Relaxed structures: Sc3Rh2In3

In Sc3Rh2In3, every Sc atom was replaced by Zr or La. Each began in the structure of Sc3Rh2In3, and the atoms and the lattice relaxed within its symmetry.

Sc3Rh2In3 (P-62m), relaxed in MS2 (VASP):
{"group": "P-62m", "cell": {"a": 7.456, "c": 3.24}, "sites": [["In", "3g", 0, 0.237, 0.5], ["Rh", "2d", "1/3", "2/3", 0.5], ["Sc", "3f", 0, 0.5819, 0]]}

Sc3Rh2In3 (P-62m), relaxed in TM (VASP):
{"group": "P-62m", "cell": {"a": 7.446, "c": 3.241}, "sites": [["In", "3g", 0, 0.2362, 0.5], ["Rh", "2d", "1/3", "2/3", 0.5], ["Sc", "3f", 0, 0.5816, 0]]}

Zr3Rh2In3 (P-62m), relaxed in PBEsol (our DFT code):
{"group": "P-62m", "cell": {"a": 7.382, "c": 3.312}, "sites": [["In", "3g", 0, 0.2331, 0.5], ["Rh", "2d", "1/3", "2/3", 0.5], ["Zr", "3f", 0, 0.5782, 0]]}

Zr3Rh2In3 (P-62m), relaxed in MS2 (VASP):
{"group": "P-62m", "cell": {"a": 7.407, "c": 3.321}, "sites": [["In", "3g", 0, 0.2342, 0.5], ["Rh", "2d", "1/3", "2/3", 0.5], ["Zr", "3f", 0, 0.5789, 0]]}

Zr3Rh2In3 (P-62m), relaxed in TM (VASP):
{"group": "P-62m", "cell": {"a": 7.416, "c": 3.316}, "sites": [["In", "3g", 0, 0.2334, 0.5], ["Rh", "2d", "1/3", "2/3", 0.5], ["Zr", "3f", 0, 0.5795, 0]]}

La3Rh2In3 (P-62m), relaxed in MS2 (VASP):
{"group": "P-62m", "cell": {"a": 7.621, "c": 3.971}, "sites": [["In", "3g", 0, 0.2355, 0.5], ["La", "3f", 0, 0.5829, 0], ["Rh", "2d", "1/3", "2/3", 0.5]]}

La3Rh2In3 (P-62m), relaxed in TM (VASP):
{"group": "P-62m", "cell": {"a": 7.616, "c": 3.981}, "sites": [["In", "3g", 0, 0.2354, 0.5], ["La", "3f", 0, 0.5841, 0], ["Rh", "2d", "1/3", "2/3", 0.5]]}

La3Rh2In3 (P-62m), held on the lattice of Sc3Rh2In3, relaxed in r2SCAN (our DFT code):
{"group": "P-62m", "cell": {"a": 7.46, "c": 3.269}, "sites": [["In", "3g", 0, 0.2204, 0.5], ["La", "3f", 0, 0.5798, 0], ["Rh", "2d", "1/3", "2/3", 0.5]]}

La3Rh2In3 (P-62m), held on the lattice of Sc3Rh2In3, relaxed in PBEsol (our DFT code):
{"group": "P-62m", "cell": {"a": 7.393, "c": 3.245}, "sites": [["In", "3g", 0, 0.2218, 0.5], ["La", "3f", 0, 0.5811, 0], ["Rh", "2d", "1/3", "2/3", 0.5]]}

La3Rh2In3 (P-62m), held on the lattice of Sc3Rh2In3, relaxed in MS2 (VASP):
{"group": "P-62m", "cell": {"a": 7.454, "c": 3.242}, "sites": [["In", "3g", 0, 0.2223, 0.5], ["La", "3f", 0, 0.581, 0], ["Rh", "2d", "1/3", "2/3", 0.5]]}

La3Rh2In3 (P-62m), held on the lattice of Sc3Rh2In3, relaxed in TM (VASP):
{"group": "P-62m", "cell": {"a": 7.447, "c": 3.243}, "sites": [["In", "3g", 0, 0.2219, 0.5], ["La", "3f", 0, 0.5816, 0], ["Rh", "2d", "1/3", "2/3", 0.5]]}
